Relaxed structures from a DFT study of these cases:
- rutile TiO2 with 2 Ge for Ti in 8 formula units; one quasi-random cell, stress-free
- anatase TiO2 with 2 Ge for Ti in 8 formula units; one quasi-random cell, stress-free
- α-PbO2-type TiO2 with 2 Ge for Ti in 8 formula units; one quasi-random cell, stress-free
- brookite TiO2 with 2 Ge for Ti in 8 formula units; one quasi-random cell, stress-free
- rutile GeO2; stress-free

They can include metastable forms, forms that only their symmetry keeps from distorting, and reference structures, such as a clean host or a free molecule. Many lattices were held, and may come from another functional. Learned potentials proposed many of the starting structures, and made any amorphous part.

A crystal, started in the rutile structure (2 Ge, 16 O and 6 Ti atoms), relaxed in PBEsol with the lattice free:
24
Lattice="4.5481 4.5481 -0.0015 4.5549 -4.555 0.0041 -4.5533 0.0071 -5.8719" pbc="T T T"
Ti -0.028 -4.494 -5.861
O 3.16 -1.383 -5.86
O 1.373 -3.169 -5.844
O 0.865 -0.878 -4.457
O -0.884 0.873 -4.459
Ti 2.356 -2.291 -4.41
O 3.643 0.885 -4.386
Ti 2.199 2.31 -4.392
O 0.859 3.669 -4.381
O 1.385 -3.154 -2.886
O 3.139 -1.402 -2.885
Ti 0.044 -0.083 -2.931
Ti 4.526 0.061 -2.925
O 1.374 1.379 -2.936
O 3.149 3.154 -2.938
O 3.646 -3.661 -1.48
Ge 2.283 -2.296 -1.459
O 0.898 -0.913 -1.462
Ti 2.231 2.287 -1.456
O 5.424 -0.898 -1.422
O 3.649 0.877 -1.415
O 3.155 -1.4 -0.025
Ge 4.536 -0.02 -0.014
O 5.929 1.374 -0.031

A crystal, started in the rutile structure (GeTi3O8), relaxed in r2SCAN+rVV10 with the lattice free:
{"group": "Cm", "cell": {"a": 13.395, "b": 6.417, "c": 6.419, "beta": 118.61}, "sites": [["Ge", "2a", 0.0003, 0.5, 0.4984], ["Ge", "2a", 0.377, 0.5, 0.376], ["O", "2a", 0.1214, 0.5, 0.427], ["O", "2a", 0.1215, 0.5, 0.8116], ["O", "2a", 0.1282, 0, 0.9303], ["O", "2a", 0.1282, 0, 0.3201], ["O", "2a", 0.3755, 0.5, 0.6741], ["O", "2a", 0.3761, 0.5, 0.0738], ["O", "2a", 0.3809, 0, 0.5733], ["O", "2a", 0.3812, 0, 0.1839], ["O", "4b", 0.0029, 0.3033, 0.0005], ["O", "4b", 0.2513, 0.1953, 0.749], ["O", "4b", 0.2559, 0.3072, 0.2533], ["O", "4b", 0.4984, 0.3041, 0.4964], ["Ti", "2a", 0.002, 0, 0.995], ["Ti", "2a", 0.1261, 0.5, 0.1291], ["Ti", "2a", 0.1266, 0, 0.6201], ["Ti", "2a", 0.2516, 0.5, 0.7564], ["Ti", "2a", 0.2527, 0, 0.2483], ["Ti", "2a", 0.3775, 0, 0.8741]]}

A crystal, started in the rutile structure (GeTi3O8), relaxed in LDA with the lattice free:
{"group": "Imm2", "cell": {"a": 6.376, "b": 6.377, "c": 11.659}, "sites": [["Ge", "2a", 0, 0, 0.4996], ["Ge", "2b", 0, 0.5, 0.123], ["O", "4c", 0.1934, 0.5, 0.2444], ["O", "4c", 0.1954, 0.5, 0.7487], ["O", "4c", 0.1959, 0.5, 0.0011], ["O", "4c", 0.1968, 0.5, 0.4972], ["O", "4d", 0, 0.1928, 0.3781], ["O", "4d", 0, 0.195, 0.8721], ["O", "4d", 0, 0.1954, 0.6194], ["O", "4d", 0, 0.1993, 0.1243], ["Ti", "2a", 0, 0, 0.2481], ["Ti", "2a", 0, 0, 0.7478], ["Ti", "2a", 0, 0, 0.9978], ["Ti", "2b", 0, 0.5, 0.3741], ["Ti", "2b", 0, 0.5, 0.6225], ["Ti", "2b", 0, 0.5, 0.8727]]}

A crystal, started in the columbite structure (GeTi3O8), relaxed in PBEsol with the lattice free:
{"group": "Pc", "cell": {"a": 7.059, "b": 4.857, "c": 7.065, "beta": 100.74}, "sites": [["Ge", "2a", 0.9152, 0.0026, 0.078], ["O", "2a", 0.0465, 0.3205, 0.6689], ["O", "2a", 0.1631, 0.1731, 0.0613], ["O", "2a", 0.3245, 0.33, 0.4478], ["O", "2a", 0.438, 0.1724, 0.8299], ["O", "2a", 0.5515, 0.3324, 0.1766], ["O", "2a", 0.6731, 0.1627, 0.5605], ["O", "2a", 0.8236, 0.325, 0.9491], ["O", "2a", 0.9351, 0.1668, 0.3265], ["Ti", "2a", 0.0844, 0.4975, 0.4037], ["Ti", "2a", 0.4133, 0.0012, 0.0946], ["Ti", "2a", 0.5882, 0.4958, 0.4223]]}

A crystal, started in the columbite structure (GeTi3O8), loosely relaxed in r2SCAN+rVV10 with the lattice free:
{"group": "Pc", "cell": {"a": 7.052, "b": 4.858, "c": 7.056, "beta": 100.81}, "sites": [["Ge", "2a", 0.9154, 0.0025, 0.0779], ["O", "2a", 0.0468, 0.3198, 0.6689], ["O", "2a", 0.1626, 0.1723, 0.0618], ["O", "2a", 0.3243, 0.3297, 0.4471], ["O", "2a", 0.4373, 0.1726, 0.8301], ["O", "2a", 0.5522, 0.3325, 0.1768], ["O", "2a", 0.6742, 0.1626, 0.5611], ["O", "2a", 0.8239, 0.3241, 0.9489], ["O", "2a", 0.9347, 0.1655, 0.326], ["Ti", "2a", 0.0837, 0.4973, 0.4037], ["Ti", "2a", 0.4129, 0.0012, 0.0945], ["Ti", "2a", 0.5886, 0.4957, 0.4225]]}

A crystal, started in the columbite structure (GeTi3O8), loosely relaxed in LDA with the lattice free:
{"group": "Pc", "cell": {"a": 6.999, "b": 4.823, "c": 7.001, "beta": 100.64}, "sites": [["Ge", "2a", 0.9151, 0.0028, 0.0778], ["O", "2a", 0.0464, 0.3205, 0.6685], ["O", "2a", 0.1629, 0.1734, 0.0617], ["O", "2a", 0.3249, 0.3297, 0.4479], ["O", "2a", 0.4376, 0.1727, 0.8304], ["O", "2a", 0.5521, 0.3326, 0.1765], ["O", "2a", 0.6731, 0.1619, 0.5609], ["O", "2a", 0.824, 0.3254, 0.9489], ["O", "2a", 0.9348, 0.1659, 0.3265], ["Ti", "2a", 0.0841, 0.4974, 0.4037], ["Ti", "2a", 0.4134, 0.0016, 0.0937], ["Ti", "2a", 0.5878, 0.4958, 0.4227]]}

A crystal, started in the brookite structure (GeTi3O8), relaxed in PBEsol with the lattice free:
{"group": "Pc", "cell": {"a": 5.39, "b": 5.112, "c": 9.105, "beta": 90.4}, "sites": [["Ge", "2a", 0.1071, 0.3815, 0.6292], ["O", "2a", 0.11, 0.2968, 0.2273], ["O", "2a", 0.149, 0.0768, 0.5111], ["O", "2a", 0.3426, 0.4301, 0.0103], ["O", "2a", 0.3828, 0.2217, 0.7294], ["O", "2a", 0.612, 0.2805, 0.2714], ["O", "2a", 0.651, 0.0707, 0.9881], ["O", "2a", 0.851, 0.4323, 0.4923], ["O", "2a", 0.8916, 0.2163, 0.7649], ["Ti", "2a", 0.4067, 0.1096, 0.1264], ["Ti", "2a", 0.6061, 0.3958, 0.8779], ["Ti", "2a", 0.9079, 0.1114, 0.3616]]}

A crystal, started in the brookite structure (GeTi3O8), loosely relaxed in r2SCAN+rVV10 with the lattice free:
{"group": "Pc", "cell": {"a": 5.386, "b": 5.109, "c": 9.087, "beta": 90.31}, "sites": [["Ge", "2a", 0.107, 0.3818, 0.6289], ["O", "2a", 0.1104, 0.2976, 0.2275], ["O", "2a", 0.1502, 0.0769, 0.5109], ["O", "2a", 0.3423, 0.4319, 0.0102], ["O", "2a", 0.3815, 0.2221, 0.7297], ["O", "2a", 0.6126, 0.2802, 0.2711], ["O", "2a", 0.6516, 0.0712, 0.9885], ["O", "2a", 0.8516, 0.4325, 0.4927], ["O", "2a", 0.8916, 0.2164, 0.7639], ["Ti", "2a", 0.4056, 0.1097, 0.1269], ["Ti", "2a", 0.6056, 0.3958, 0.8774], ["Ti", "2a", 0.908, 0.1111, 0.3623]]}

A crystal, started in the brookite structure (GeTi3O8), loosely relaxed in LDA with the lattice free:
{"group": "Pc", "cell": {"a": 5.343, "b": 5.073, "c": 9.032, "beta": 90.3}, "sites": [["Ge", "2a", 0.1072, 0.3825, 0.6289], ["O", "2a", 0.1102, 0.2959, 0.2274], ["O", "2a", 0.1495, 0.0763, 0.5112], ["O", "2a", 0.3422, 0.4308, 0.0102], ["O", "2a", 0.3828, 0.2225, 0.7295], ["O", "2a", 0.6122, 0.2801, 0.2713], ["O", "2a", 0.6514, 0.0703, 0.9879], ["O", "2a", 0.8512, 0.4325, 0.4924], ["O", "2a", 0.8917, 0.2175, 0.7644], ["Ti", "2a", 0.4058, 0.1094, 0.127], ["Ti", "2a", 0.6064, 0.3957, 0.8773], ["Ti", "2a", 0.9073, 0.1102, 0.3622]]}
